Relaxed structures: amorphous Hf50Ti30Y20 oxide

A learned potential made each cell by melting and quenching, and DFT then relaxed it at 0 K.

A cell of the glass, with its volume free (Hf17O66Ti10Y8), relaxed in r2SCAN+rVV10:
101
Lattice="10.8702 0 0 0 10.8702 0 0 0 10.8702" pbc="T T T"
O 8.091 10.001 0.04
O 6.239 2.474 0.373
O 7.247 4.768 0.445
Hf 7.551 0.915 0.728
O 8.858 2.718 0.709
O 5.762 10.852 0.757
O 4.842 5.066 0.919
Hf 8.527 6.348 0.858
Y 9.971 9.439 0.937
O 0.756 2.973 1.031
O 1.846 6.786 1.021
Hf 1.619 1.135 1.298
O 3.58 1.434 1.262
Hf 3.831 6.682 1.325
O 10.338 5.446 1.426
O 10.471 0.54 1.595
O 5.136 8.153 1.786
O 8.43 8.131 2.13
Y 6.473 3.738 2.241
O 2.267 10.179 2.179
Y 4.429 10.562 2.486
Y 9.918 2.384 2.625
O 0.239 8.415 2.634
O 7.6 1.367 2.727
O 7.298 5.972 2.685
Hf 0.944 6.194 2.905
Ti 6.652 7.886 3.11
O 3.139 6.216 3.168
O 1.37 1.806 3.34
O 6.376 9.722 3.367
O 4.709 3.464 3.494
O 8.39 3.854 3.658
Ti 1.655 9.305 3.698
O 0.94 4.371 3.816
O 10.005 6.452 3.87
Hf 9.733 8.474 4.247
Ti 8.442 5.624 4.386
O 5.453 7.267 4.424
O 8.89 10.339 4.355
Hf 7.095 0.358 4.512
O 1.495 7.518 4.503
O 3.399 9.294 4.517
O 7.919 7.591 4.649
O 4.732 0.72 4.713
O 0.51 10.123 4.722
Ti 1.199 2.853 4.752
Hf 3.509 7.208 4.935
O 10.179 2.137 4.963
Ti 4.722 2.643 4.991
O 6.648 2.373 5.052
O 2.88 2.808 5.57
Hf 8.485 3.06 5.656
O 9.551 4.774 5.733
O 7.017 5.198 5.676
O 6.45 9.991 6.104
Hf 10.066 10.848 6.175
O 8.266 1.033 6.342
O 9.824 8.733 6.266
O 3.183 5.907 6.427
Hf 4.347 10.321 6.443
Y 6.68 7.704 6.483
O 4.947 3.687 6.673
O 4.404 8.281 6.76
O 0.61 1.062 6.997
O 1.174 3.822 7.281
Ti 6.372 4.624 7.312
Ti 3.048 3.973 7.375
O 8.041 3.638 7.632
O 8.401 6.715 7.553
O 2.724 10.37 7.618
Y 10.128 5.109 7.845
Hf 7.336 0.056 7.932
O 5.298 0.443 7.997
O 5.782 6.268 8.009
O 9.37 10.345 8.078
Hf 3.793 6.841 8.18
O 0.072 7.099 8.22
Hf 9.294 8.263 8.31
Hf 1.084 2.085 8.53
O 3.101 2.492 8.501
O 7.148 8.969 8.457
O 3.474 5.007 8.814
O 2.387 7.973 8.984
O 6.107 4.084 9.177
O 10.289 2.949 9.269
O 7.567 1.352 9.437
Ti 2.343 9.896 9.351
Hf 7.922 3.344 9.854
O 0.933 5.125 9.874
O 9.156 5.059 9.948
O 1.724 0.832 10.066
Y 4.535 1.453 10.133
Hf 0.854 7.206 10.087
O 3.928 9.988 10.118
O 4.516 7.097 10.209
Ti 5.834 5.606 10.261
O 9.7 7.627 10.446
O 0.829 9.257 10.403
O 7.026 7.031 10.54
Y 6.021 8.967 10.503
Ti 10.692 4.143 10.833

A cell of the glass, with its volume free (Hf17O65Ti11Y6), relaxed in r2SCAN+rVV10:
99
Lattice="10.7643 0 0 0 10.7643 0 0 0 10.7643" pbc="T T T"
O 4.524 5.792 0.049
Ti 8.042 10.074 0.013
O 7.408 1.376 0.204
O 2.752 10.136 0.178
Ti 5.665 0.694 0.48
O 4.986 8.165 0.638
Ti 2.732 1.111 0.711
Hf 9.125 6.832 0.722
O 7.897 5.176 0.848
O 0.101 5.55 0.759
O 7.972 8.491 0.899
O 6.021 3.468 1
O 9.413 0.035 1.052
O 9.128 2.911 1.182
O 2.918 3.377 1.164
O 10.73 8.221 1.234
Y 0.457 3.352 1.353
O 2.48 7.084 1.465
O 1.234 1.199 1.655
Ti 4.299 6.985 1.811
O 4.236 0.798 1.937
O 6.644 0.023 2.1
O 6.401 6.679 2.137
Hf 8.367 1.329 2.205
Ti 6.548 4.949 2.242
O 4.601 5.117 2.674
Hf 0.737 6.823 2.728
Y 0.149 10.252 2.671
O 9.371 6.619 2.781
Ti 3.241 3.913 2.918
Y 6.82 8.618 2.882
O 4.573 8.145 3.247
O 9.968 1.713 3.393
O 6.989 2.283 3.443
O 2.01 5.321 3.441
O 1.285 8.563 3.383
O 8.839 10.131 3.521
Hf 5.43 0.932 3.595
O 1.719 2.998 3.757
O 4.259 2.709 3.983
O 7.242 4.846 3.963
O 9.958 4.204 4.541
Y 3.028 8.959 4.534
O 6.44 10.11 4.568
Hf 8.905 6.04 4.707
O 1.278 0.059 4.786
O 3.948 0.191 4.837
O 7.999 7.942 4.842
O 0.139 6.417 4.864
Ti 9.699 2.42 5.035
Hf 2.518 1.7 5.12
Ti 6.443 3.239 5.1
Ti 8.319 9.751 5.231
Hf 1.133 4.627 5.336
O 5.894 1.621 5.68
O 8.851 0.876 5.785
O 0.513 2.445 5.921
O 8.044 3.295 5.982
O 1.637 8.447 6.137
O 2.734 3.363 6.296
O 2.715 5.865 6.251
Hf 5.41 10.366 6.431
O 5.657 4.327 6.454
O 4.248 8.741 6.451
O 9.693 9.333 6.559
Hf 0.758 10.16 6.711
O 8.358 5.971 6.75
O 7.286 9.904 7.035
O 2.322 0.85 7.121
Ti 3.907 4.736 7.185
O 0.521 4.492 7.422
Hf 2.795 7.572 7.542
Hf 7.52 4.338 7.673
Hf 8.673 0.686 7.814
Y 8.409 7.92 7.948
O 10.613 1.01 7.96
O 4.847 0.417 8.063
Hf 1.355 2.596 8.096
O 4.375 6.229 8.128
O 7.995 2.384 8.52
O 1.572 9.394 8.452
O 3.245 3.798 8.696
Hf 3.172 10.645 8.898
O 1.637 6.624 8.971
O 6.755 7.306 9.141
O 3.787 8.534 9.124
O 6.146 4.08 9.205
O 8.836 4.667 9.187
Hf 0.083 5.312 9.231
O 8.802 9.908 9.178
O 9.775 7.129 9.547
O 2.092 1.44 9.666
Ti 5.093 7.299 9.753
O 0.586 3.464 9.858
O 4.434 1.704 10.342
O 6.167 10.1 10.273
Hf 4.464 3.842 10.352
Hf 7.747 3.425 10.505
Y 1.568 8.21 10.516

A cell of the glass, with its volume free (Hf17O63Ti10Y6), relaxed in r2SCAN+rVV10:
96
Lattice="10.4725 0 0 0 10.4725 0 0 0 10.4725" pbc="T T T"
O 8.737 0.071 0.071
O 10.438 2.287 0.058
O 0.102 6.141 0.182
O 2.782 0.122 0.3
Hf 4.577 9.7 0.365
O 2.149 4.418 0.904
O 7.12 2.843 1.217
O 5.816 0.592 1.299
Hf 1.862 6.631 1.378
O 8.97 8.44 1.373
O 5.763 8.239 1.513
Hf 7.42 9.753 1.457
Ti 5.37 2.447 1.605
O 9.462 4.005 1.586
O 0.902 8.325 1.605
O 0.387 0.162 1.806
O 7.236 5.509 1.792
Y 9.233 6.303 1.882
Ti 10.04 1.998 1.958
Ti 5.418 6.161 2.077
Hf 2.382 0.62 2.187
O 3.583 6.397 2.337
O 3.775 9.514 2.317
O 5.062 4.326 2.375
O 8.617 0.531 2.621
O 1.199 2.39 2.579
O 3.825 2.029 2.695
Hf 7.634 3.741 2.977
O 0.884 5.79 2.998
Y 2.816 4.191 3.13
Hf 9.905 9.289 3.248
Ti 5.166 8.878 3.447
O 7.274 9.109 3.526
O 9.272 2.652 3.713
O 6.328 2.441 3.755
O 5.724 6.981 3.806
O 9.355 7.35 3.792
O 2.472 0.424 4.228
O 5.376 0.01 4.344
O 1.104 8.573 4.405
O 7.732 4.978 4.513
Y 7.454 0.694 4.802
O 3.892 8.402 4.76
Hf 4.192 1.599 4.913
Hf 0.566 6.618 4.885
O 2.957 3.171 5.048
O 9.496 10.19 5
O 2.457 5.96 5.244
Y 7.563 7.073 5.213
Ti 2.443 9.521 5.427
Ti 9.812 3.098 5.47
O 10.47 4.777 5.551
O 5.177 5.068 5.608
Hf 4.242 6.759 5.988
O 8.246 2.634 6.158
O 5.628 2.182 6.307
Hf 6.738 4.101 6.28
O 9.584 7.538 6.33
O 3.608 0.366 6.481
O 0.516 2.498 6.721
Y 2.082 4.249 6.77
O 1.225 9.933 6.779
Hf 9.76 9.503 6.914
O 7.947 5.636 6.956
O 2.991 8.258 7.029
O 7.745 10.074 7.025
O 5.891 7.464 7.061
O 0.873 6.284 7.722
O 3.56 5.86 7.833
O 3.59 3.301 8.105
O 6.184 4.026 8.207
Hf 9.282 6.369 8.245
Hf 5.19 2.172 8.287
Hf 2.924 10.06 8.291
O 9.74 0.555 8.377
Ti 2.252 7.203 8.439
Ti 0.4 2.049 8.614
O 1.865 1.225 8.708
O 9.416 8.425 8.81
Ti 7.805 0.12 8.861
O 4.622 0.427 9.048
O 7.088 1.698 9.016
O 1.366 3.889 8.988
O 9.322 4.435 9.147
Hf 5.919 7.392 9.067
O 1.483 8.786 9.227
O 4.111 8.399 9.346
O 7.686 6.526 9.545
Hf 3.514 4.572 9.706
O 6.633 9.244 9.794
Y 7.227 4.349 10.056
O 2.661 6.435 10.051
O 5.221 5.801 10.318
O 4.772 3.029 10.425
Ti 0.259 4.232 10.446
Hf 10.371 9.273 10.469

A cell of the glass, with its volume free (Hf17O63Ti10Y6), relaxed in r2SCAN+rVV10:
96
Lattice="10.6058 0 0 0 10.6058 0 0 0 10.6058" pbc="T T T"
O 8.377 0.005 0.103
O 2.552 4.547 0.099
O 3.792 1.879 0.192
Y 9.224 6.412 0.215
O 2.092 7.266 0.221
O 1.101 2.278 0.298
O 0.401 10.491 0.402
Ti 2.407 0.829 0.507
O 10.506 4.613 0.705
O 5.22 5.015 0.699
O 7.443 7.677 0.693
O 4.86 7.572 0.876
O 8.75 2.36 1.1
Hf 3.415 6.166 1.157
O 5.64 10.282 1.191
Hf 6.953 1.07 1.354
Ti 9.49 9.601 1.403
O 7.952 5.076 1.597
Ti 1.653 3.931 1.715
O 10.485 8.064 1.674
O 5.777 2.764 1.831
Ti 9.211 3.853 2.006
Hf 6.169 8.55 2.074
O 2.517 0.062 2.174
O 7.874 9.674 2.395
O 1.987 5.535 2.51
O 2.776 2.837 2.603
O 10.065 0.193 2.709
Hf 6.226 5.113 2.755
O 0.273 3.395 2.948
O 4.361 5.889 3.084
O 6.866 6.927 3.33
O 2.41 8.109 3.321
O 7.336 1.329 3.433
Y 1.142 1.43 3.488
O 10.131 6.107 3.635
Ti 0.346 7.684 3.596
O 5.098 9.637 3.701
O 8.662 3.852 3.811
Ti 3.316 9.702 3.848
Y 4.659 2.286 3.866
Ti 8.552 10.523 4.057
O 9.69 8.754 4.243
O 6.135 3.886 4.318
Hf 2.923 6.4 4.538
O 3.022 0.907 4.583
Hf 10.532 4.405 4.86
O 9.182 1.196 5.219
Hf 7.623 2.661 5.155
Y 8.091 7.388 5.236
O 7.533 9.683 5.233
O 1.817 4.968 5.251
O 1.032 2.529 5.368
O 1.194 7.437 5.398
O 3.441 9.288 5.625
O 5.985 1.387 5.664
O 6.015 7.99 5.692
O 3.865 3.138 5.846
Hf 5.607 9.925 6.018
O 4.12 6.325 6.104
O 9.634 5.845 6.169
O 9.315 3.505 6.258
Ti 2.611 1.965 6.388
O 7.059 5.957 6.802
O 1.543 0.395 6.866
Y 10.343 1.69 7.029
O 7.171 3.116 7.223
Hf 0.352 6.998 7.207
Ti 5.53 7.161 7.23
O 9.277 8.275 7.196
O 4.092 0.847 7.368
Y 3.55 4.703 7.446
Hf 2.903 9.753 7.645
Hf 8.38 4.809 7.709
O 4.711 8.843 7.671
O 6.822 10.565 7.77
Hf 5.874 1.795 7.944
O 1.899 2.995 7.89
O 1.708 5.657 8.08
O 1.432 8.438 8.194
O 9.656 0.332 8.547
Hf 8.324 9.326 8.587
O 4.738 6.189 8.692
O 6.857 7.876 8.651
O 4.791 3.364 8.769
O 10.01 5.712 8.791
O 9.909 3.013 8.907
Hf 0.915 4.267 9.32
O 7.575 5.283 9.547
O 2.6 10.178 9.727
O 9.714 8.425 9.909
O 6.43 1.927 10.02
Hf 6.155 6.596 10.07
Hf 9.857 1.448 10.23
Hf 1.116 8.751 10.15
Ti 5.085 3.127 10.597
